Relaxed structures: Fm-3m GeTe(100) on Pnma MoO3(100)

4 cells of GeTe(100) on 5 of MoO3(100), with [01-1] along [02-1]; the film is strained by +3.8% and −1.9% in the plane and +0.1% along its normal. The learned potential PET-MAD placed the film on the substrate, for up to three pairs of terminations. DFT then relaxed up to 6 Å on each side of the interface, with the rest of the substrate held and the rest of the film rigid, and the same atoms of each slab alone.

The strained slab of Fm-3m GeTe(100) alone (32 Ge and 32 Te atoms), relaxed in r2SCAN+rVV10:
64
Lattice="-7.3737 3.9015 0 -3.6869 -7.8029 0 0 0 34.56" pbc="T T F"
Te -3.465 -6.467 6.833
Te -7.152 -4.517 6.833
Te -1.622 -2.566 6.833
Te -5.308 -0.615 6.833
Ge -4.422 -3.85 7.062
Ge -8.109 -1.9 7.063
Ge -2.578 0.051 7.062
Ge -6.265 2.002 7.063
Ge -3.483 -6.715 9.645
Ge -7.17 -4.764 9.645
Ge -1.639 -2.814 9.645
Ge -5.326 -0.863 9.645
Te -4.385 -3.551 9.795
Te -8.072 -1.6 9.795
Te -2.541 0.351 9.794
Te -6.228 2.301 9.795
Te -3.453 -6.545 12.817
Te -7.14 -4.594 12.817
Ge -4.375 -3.619 12.817
Te -1.61 -2.644 12.817
Ge -8.062 -1.668 12.817
Te -5.296 -0.693 12.817
Ge -2.531 0.282 12.817
Ge -6.218 2.233 12.817
Ge -3.453 -6.545 15.793
Ge -7.14 -4.594 15.793
Te -4.375 -3.619 15.793
Ge -1.61 -2.644 15.793
Te -8.062 -1.668 15.793
Ge -5.296 -0.693 15.793
Te -2.531 0.282 15.793
Te -6.218 2.233 15.793
Te -3.453 -6.545 18.768
Te -7.14 -4.594 18.768
Ge -4.375 -3.619 18.768
Te -1.61 -2.644 18.768
Ge -8.062 -1.668 18.768
Te -5.296 -0.693 18.768
Ge -2.531 0.282 18.768
Ge -6.218 2.233 18.768
Ge -3.453 -6.545 21.743
Ge -7.14 -4.594 21.743
Te -4.375 -3.619 21.743
Ge -1.61 -2.644 21.743
Te -8.062 -1.668 21.743
Ge -5.296 -0.693 21.743
Te -2.531 0.282 21.743
Te -6.218 2.233 21.743
Te -3.469 -6.683 24.782
Te -7.156 -4.732 24.782
Te -1.626 -2.782 24.782
Te -5.313 -0.831 24.782
Ge -4.371 -3.499 24.886
Ge -8.058 -1.548 24.886
Ge -2.528 0.403 24.886
Ge -6.215 2.354 24.886
Ge -3.437 -6.37 27.556
Ge -7.124 -4.419 27.556
Ge -1.594 -2.468 27.556
Ge -5.28 -0.518 27.556
Te -4.405 -3.786 27.729
Te -8.092 -1.835 27.729
Te -2.562 0.115 27.729
Te -6.249 2.066 27.729
